Relaxed structures: F-43m GaN(110) on F-43m AlAs(110)

3 cells of GaN(110) on 2 of AlAs(110), with [1-1-2] along [001]; the film is strained by +2.9% and +2.9% in the plane and −1.3% along its normal. The learned potential PET-MAD placed the film on the substrate, for up to three pairs of terminations. DFT then relaxed up to 6 Å on each side of the interface, with the rest of the substrate held and the rest of the film rigid, and the same atoms of each slab alone.

The interface (18 Al, 18 As, 36 Ga and 36 N atoms), relaxed in r2SCAN+rVV10:
108
Lattice="0 5.6672 0 -8.0146 0 0 0 0 50.4" pbc="T T F"
As -6.015 4.08 7.649
As -2.008 4.08 7.649
Al -4.011 5.238 8.328
Al -0.003 5.238 8.328
Al -6.01 2.849 9.771
Al -2.003 2.849 9.771
As -4.008 1.425 9.884
As -0.001 1.425 9.884
As -6.01 4.222 11.847
As -2.003 4.222 11.847
Al -8.013 5.653 11.887
Al -4.006 5.653 11.887
As -4.007 1.417 13.87
As 0 1.417 13.87
Al -6.011 2.834 13.87
Al -2.004 2.834 13.87
Al -4.007 0 15.873
Al 0 0 15.873
As -6.011 4.25 15.873
As -2.004 4.25 15.873
As -4.007 1.417 17.877
As 0 1.417 17.877
Al -6.011 2.834 17.877
Al -2.004 2.834 17.877
As -2.049 4.281 19.806
Al -4.015 0.041 19.889
As -5.99 4.26 19.916
Al -0.014 5.636 19.882
As -0.022 1.485 21.796
Al -5.995 2.721 21.834
Al -1.982 2.868 21.762
As -3.963 1.325 21.991
As -1.696 4.505 23.546
Al -3.967 5.217 23.883
Al -0.393 0.851 24.134
As -5.473 3.233 24.183
Ga -6.331 0.182 25.504
N -1.437 1.804 25.486
Ga -0.72 3.659 25.548
N -4.258 0.204 25.595
Ga -3.478 1.973 25.586
N -6.707 3.829 25.604
Ga -0.768 0.93 27.137
N -1.427 4.72 27.088
Ga -3.445 4.806 27.07
N -6.813 1.042 27.215
Ga -6.079 2.869 27.178
N -4.086 2.942 27.156
Ga -6.092 0.044 28.702
N -4.098 0.073 28.679
Ga -3.419 1.94 28.704
N -1.445 1.929 28.688
N -6.783 3.85 28.712
Ga -0.759 3.799 28.686
Ga -3.427 4.768 30.245
N -1.438 4.775 30.25
N -6.78 1.007 30.274
Ga -0.751 0.977 30.257
Ga -6.101 2.872 30.265
N -4.112 2.9 30.262
Ga -6.099 0.041 31.821
N -4.109 0.058 31.821
Ga -3.428 1.93 31.821
N -1.437 1.947 31.821
N -6.78 3.836 31.821
Ga -0.756 3.819 31.821
N -6.78 1.003 33.39
Ga -0.756 0.985 33.39
Ga -6.099 2.874 33.39
N -4.109 2.892 33.39
Ga -3.428 4.763 33.39
N -1.437 4.781 33.39
Ga -6.099 0.041 34.96
N -4.109 0.058 34.96
Ga -3.428 1.93 34.96
N -1.437 1.947 34.96
N -6.78 3.836 34.96
Ga -0.756 3.819 34.96
N -6.78 1.003 36.529
Ga -0.756 0.985 36.529
Ga -6.099 2.874 36.529
N -4.109 2.892 36.529
Ga -3.428 4.763 36.529
N -1.437 4.781 36.529
Ga -6.099 0.041 38.099
N -4.109 0.058 38.099
Ga -3.428 1.93 38.099
N -1.437 1.947 38.099
N -6.78 3.836 38.099
Ga -0.756 3.819 38.099
Ga -0.75 0.977 39.64
Ga -6.093 2.866 39.64
Ga -3.421 4.755 39.64
N -6.774 0.995 39.666
N -4.103 2.884 39.666
N -1.431 4.773 39.666
N -4.115 0.069 41.244
N -1.443 1.958 41.244
N -6.786 3.847 41.244
Ga -6.087 0.024 41.28
Ga -3.415 1.913 41.28
Ga -0.744 3.802 41.28
Ga -0.618 0.798 42.557
Ga -5.961 2.688 42.557
Ga -3.29 4.577 42.557
N -6.801 1.043 42.766
N -4.13 2.932 42.766
N -1.458 4.821 42.766

The strained slab of F-43m GaN(110) alone (36 Ga and 36 N atoms), relaxed in r2SCAN+rVV10:
72
Lattice="0 5.6672 0 -8.0146 0 0 0 0 30.24" pbc="T T F"
N -4.138 0.1 6.53
N -1.467 1.989 6.53
N -6.81 3.878 6.53
Ga -3.299 1.747 6.737
Ga -0.628 3.636 6.737
Ga -5.971 5.525 6.737
Ga -0.75 0.976 8.02
Ga -6.094 2.865 8.02
Ga -3.422 4.755 8.02
N -6.794 1.023 8.054
N -4.123 2.912 8.054
N -1.451 4.801 8.054
N -4.11 0.06 9.636
N -1.438 1.948 9.636
N -6.781 3.838 9.637
Ga -6.1 0.041 9.655
Ga -3.429 1.93 9.655
Ga -0.757 3.819 9.655
N -6.787 1.011 11.202
Ga -0.762 0.992 11.197
Ga -6.105 2.881 11.197
N -4.115 2.9 11.202
Ga -3.433 4.77 11.197
N -1.444 4.79 11.202
Ga -6.104 0.046 12.765
N -4.113 0.063 12.765
Ga -3.432 1.935 12.765
N -1.441 1.952 12.765
N -6.784 3.841 12.765
Ga -0.761 3.824 12.765
N -6.784 1.007 14.335
Ga -0.761 0.99 14.335
Ga -6.104 2.879 14.335
N -4.113 2.896 14.335
Ga -3.432 4.768 14.335
N -1.441 4.785 14.335
Ga -6.104 0.046 15.905
N -4.113 0.063 15.905
Ga -3.432 1.935 15.905
N -1.441 1.952 15.905
N -6.784 3.841 15.905
Ga -0.761 3.824 15.905
N -6.784 1.007 17.474
Ga -0.761 0.99 17.474
Ga -6.104 2.879 17.474
N -4.113 2.896 17.474
Ga -3.432 4.768 17.474
N -1.441 4.785 17.474
Ga -6.104 0.046 19.044
N -4.113 0.063 19.044
Ga -3.432 1.935 19.044
N -1.441 1.952 19.044
N -6.784 3.841 19.044
Ga -0.761 3.824 19.044
N -6.779 1 20.61
Ga -0.754 0.982 20.584
Ga -6.097 2.871 20.584
N -4.107 2.889 20.61
Ga -3.425 4.76 20.584
N -1.435 4.778 20.61
Ga -6.091 0.029 22.224
N -4.119 0.074 22.188
Ga -3.419 1.918 22.224
N -1.448 1.963 22.188
Ga -0.748 3.807 22.224
N -6.791 3.852 22.188
Ga -0.623 0.803 23.502
Ga -5.966 2.692 23.502
Ga -3.294 4.581 23.502
N -6.806 1.048 23.711
N -4.134 2.937 23.711
N -1.463 4.826 23.711
